Relaxed structures from a DFT study of C on S's site in WS2 (P63/mmc); 2H polytype, at the measured lattice

They can include metastable forms, forms that only their symmetry keeps from distorting, and reference structures, such as a clean host or a free molecule. Many lattices were held, and may come from another functional. Learned potentials proposed many of the starting structures, and made any amorphous part.

A supercell with the defect (1 C, 47 S and 24 W atoms), relaxed in r2SCAN:
72
Lattice="-9.459 5.4612 0 -9.459 -5.4612 0 3.153 0 12.323" pbc="T T T"
S -7.878 -4.557 1.504
S -12.606 -1.827 1.505
S -9.453 -1.827 1.506
S -6.299 -1.824 1.505
S -3.141 -1.822 1.503
S -14.18 0.906 1.505
S -11.03 0.905 1.504
S -7.878 0.904 1.503
S -4.722 0.904 1.503
S -1.571 0.899 1.503
S -9.459 3.639 1.503
S -6.301 3.637 1.504
W -9.454 -3.648 3.068
W -6.299 -3.647 3.067
W -14.181 -0.916 3.068
W -11.028 -0.917 3.068
W -7.876 -0.917 3.069
W -4.721 -0.916 3.067
W -1.57 -0.916 3.074
W -12.604 1.816 3.068
W -9.452 1.814 3.066
W -6.299 1.813 3.065
W -3.145 1.813 3.068
W -7.877 4.544 3.068
S -7.876 -4.555 4.631
S -12.606 -1.826 4.634
S -9.453 -1.826 4.634
S -6.299 -1.826 4.633
S -3.148 -1.826 4.636
S -14.181 0.905 4.632
S -11.028 0.904 4.633
S -7.876 0.905 4.632
S -4.724 0.904 4.633
S -1.572 0.907 4.636
S -9.453 3.633 4.633
S -6.298 3.633 4.63
S -7.883 4.555 7.564
S -9.481 -3.634 7.691
S -6.286 -3.633 7.69
S -14.179 -0.893 7.693
S -11.039 -0.908 7.708
S -7.883 -0.927 7.699
S -4.728 -0.907 7.708
S -1.588 -0.892 7.693
S -12.593 1.832 7.701
S -9.456 1.807 7.69
S -6.311 1.808 7.691
S -3.173 1.833 7.702
W -7.884 -4.585 9.222
W -9.422 3.668 9.229
W -6.347 3.669 9.231
W -12.624 -1.804 9.266
W -9.465 -1.828 9.261
W -6.303 -1.828 9.261
W -3.144 -1.805 9.264
W -14.173 0.925 9.26
W -11.022 0.915 9.265
W -7.884 0.902 9.255
W -4.747 0.915 9.266
W -1.597 0.925 9.262
C -7.884 4.56 10.184
S -9.448 -3.671 10.809
S -6.318 -3.671 10.809
S -14.224 -0.897 10.813
S -11.034 -0.91 10.827
S -7.883 -0.922 10.822
S -4.731 -0.911 10.826
S -1.542 -0.899 10.813
S -12.595 1.831 10.826
S -9.434 1.849 10.812
S -6.333 1.849 10.812
S -3.172 1.831 10.827

A supercell with the defect (1 C, 47 S and 24 W atoms), relaxed in HSE06:
72
Lattice="-9.459 5.4612 0 -9.459 -5.4612 0 3.153 0 12.323" pbc="T T T"
S -7.878 -4.556 1.517
S -12.606 -1.826 1.517
S -9.453 -1.826 1.518
S -6.299 -1.824 1.517
S -3.142 -1.822 1.516
S -14.181 0.906 1.517
S -11.03 0.906 1.517
S -7.878 0.904 1.516
S -4.722 0.905 1.516
S -1.571 0.9 1.517
S -9.458 3.639 1.516
S -6.301 3.637 1.517
W -9.454 -3.647 3.069
W -6.299 -3.646 3.068
W -14.181 -0.916 3.069
W -11.029 -0.916 3.069
W -7.876 -0.916 3.07
W -4.722 -0.916 3.068
W -1.57 -0.915 3.074
W -12.604 1.816 3.069
W -9.452 1.815 3.068
W -6.299 1.814 3.067
W -3.146 1.814 3.069
W -7.877 4.545 3.069
S -7.876 -4.555 4.62
S -12.606 -1.825 4.622
S -9.453 -1.826 4.622
S -6.299 -1.825 4.622
S -3.148 -1.825 4.624
S -14.181 0.906 4.621
S -11.029 0.905 4.621
S -7.876 0.905 4.621
S -4.724 0.905 4.621
S -1.572 0.907 4.624
S -9.453 3.634 4.622
S -6.298 3.634 4.619
S -7.883 4.554 7.584
S -9.483 -3.633 7.701
S -6.284 -3.633 7.7
S -14.176 -0.893 7.703
S -11.039 -0.908 7.719
S -7.883 -0.928 7.711
S -4.728 -0.907 7.719
S -1.59 -0.892 7.703
S -12.593 1.832 7.713
S -9.456 1.805 7.701
S -6.31 1.806 7.702
S -3.174 1.833 7.714
W -7.884 -4.579 9.219
W -9.429 3.663 9.227
W -6.34 3.664 9.229
W -12.623 -1.805 9.265
W -9.465 -1.829 9.26
W -6.302 -1.829 9.26
W -3.144 -1.806 9.264
W -14.172 0.924 9.259
W -11.022 0.914 9.264
W -7.884 0.901 9.254
W -4.747 0.914 9.266
W -1.597 0.924 9.261
C -7.884 4.559 10.159
S -9.45 -3.67 10.797
S -6.316 -3.67 10.797
S -14.221 -0.897 10.802
S -11.034 -0.91 10.815
S -7.882 -0.922 10.81
S -4.731 -0.912 10.815
S -1.545 -0.898 10.801
S -12.595 1.83 10.814
S -9.434 1.846 10.8
S -6.333 1.846 10.8
S -3.172 1.831 10.816

A supercell with the defect (1 C, 47 S and 24 W atoms), relaxed in PBEsol:
72
Lattice="-9.459 5.4612 0 -9.459 -5.4612 0 3.153 0 12.323" pbc="T T T"
S -7.877 -4.559 1.502
S -12.605 -1.829 1.502
S -9.452 -1.829 1.503
S -6.298 -1.826 1.502
S -3.14 -1.825 1.503
S -14.179 0.903 1.502
S -11.029 0.904 1.501
S -7.877 0.901 1.5
S -4.72 0.902 1.5
S -1.57 0.898 1.504
S -9.457 3.636 1.503
S -6.3 3.635 1.501
W -9.452 -3.65 3.068
W -6.298 -3.649 3.065
W -14.18 -0.919 3.066
W -11.027 -0.919 3.066
W -7.874 -0.92 3.067
W -4.72 -0.919 3.066
W -1.569 -0.918 3.074
W -12.603 1.814 3.067
W -9.451 1.811 3.066
W -6.298 1.81 3.063
W -3.145 1.812 3.067
W -7.875 4.541 3.067
S -7.875 -4.558 4.631
S -12.605 -1.827 4.632
S -9.453 -1.828 4.633
S -6.298 -1.828 4.632
S -3.148 -1.828 4.636
S -14.18 0.903 4.631
S -11.027 0.902 4.632
S -7.874 0.902 4.631
S -4.724 0.903 4.632
S -1.571 0.905 4.636
S -9.451 3.63 4.634
S -6.297 3.631 4.629
S -7.884 4.557 7.568
S -9.484 -3.632 7.691
S -6.286 -3.631 7.69
S -14.179 -0.89 7.693
S -11.041 -0.905 7.709
S -7.884 -0.924 7.699
S -4.728 -0.904 7.709
S -1.59 -0.889 7.693
S -12.595 1.834 7.702
S -9.457 1.809 7.691
S -6.311 1.81 7.692
S -3.173 1.834 7.703
W -7.885 -4.58 9.221
W -9.427 3.668 9.23
W -6.344 3.669 9.232
W -12.625 -1.802 9.267
W -9.466 -1.825 9.262
W -6.304 -1.825 9.261
W -3.146 -1.803 9.265
W -14.174 0.927 9.262
W -11.023 0.918 9.266
W -7.885 0.904 9.256
W -4.748 0.918 9.268
W -1.598 0.927 9.264
C -7.885 4.562 10.182
S -9.449 -3.667 10.811
S -6.319 -3.668 10.81
S -14.223 -0.896 10.815
S -11.034 -0.908 10.829
S -7.883 -0.92 10.824
S -4.733 -0.909 10.828
S -1.545 -0.898 10.815
S -12.596 1.833 10.829
S -9.436 1.85 10.813
S -6.333 1.85 10.814
S -3.172 1.834 10.83

A supercell with the defect (1 C, 47 S and 24 W atoms), relaxed in RPBE:
72
Lattice="-9.459 5.4612 0 -9.459 -5.4612 0 3.153 0 12.323" pbc="T T T"
S -7.878 -4.559 1.487
S -12.606 -1.828 1.488
S -9.453 -1.828 1.489
S -6.299 -1.826 1.488
S -3.141 -1.824 1.484
S -14.181 0.904 1.488
S -11.03 0.904 1.487
S -7.878 0.902 1.486
S -4.722 0.902 1.485
S -1.571 0.896 1.484
S -9.459 3.637 1.484
S -6.301 3.635 1.487
W -9.454 -3.65 3.067
W -6.299 -3.649 3.067
W -14.181 -0.918 3.068
W -11.029 -0.919 3.068
W -7.876 -0.919 3.069
W -4.721 -0.919 3.067
W -1.57 -0.918 3.072
W -12.604 1.814 3.067
W -9.452 1.812 3.066
W -6.299 1.811 3.065
W -3.145 1.811 3.067
W -7.878 4.542 3.067
S -7.877 -4.557 4.648
S -14.181 0.904 4.649
S -11.029 0.903 4.649
S -7.876 0.903 4.649
S -4.724 0.902 4.649
S -9.454 3.631 4.649
S -6.299 3.632 4.647
S -12.606 -1.828 4.65
S -9.454 -1.828 4.651
S -6.299 -1.828 4.65
S -3.148 -1.828 4.652
S -1.572 0.904 4.652
S -7.883 4.557 7.554
S -9.482 -3.632 7.674
S -6.285 -3.631 7.673
S -14.178 -0.891 7.676
S -11.039 -0.906 7.692
S -7.883 -0.925 7.682
S -4.727 -0.905 7.692
S -1.588 -0.89 7.676
S -12.594 1.834 7.684
S -9.456 1.809 7.673
S -6.31 1.81 7.674
S -3.172 1.834 7.685
W -7.884 -4.58 9.223
W -9.425 3.668 9.23
W -6.344 3.669 9.232
W -12.624 -1.802 9.266
W -9.465 -1.826 9.261
W -6.303 -1.826 9.261
W -3.144 -1.804 9.265
W -14.173 0.926 9.26
W -11.022 0.917 9.265
W -7.884 0.904 9.255
W -4.747 0.917 9.267
W -1.597 0.927 9.262
C -7.884 4.562 10.201
S -9.448 -3.669 10.827
S -6.318 -3.669 10.826
S -14.223 -0.896 10.831
S -11.033 -0.908 10.844
S -7.882 -0.919 10.839
S -4.731 -0.909 10.843
S -1.542 -0.897 10.83
S -12.595 1.832 10.844
S -3.171 1.833 10.845
S -9.434 1.85 10.829
S -6.333 1.851 10.83
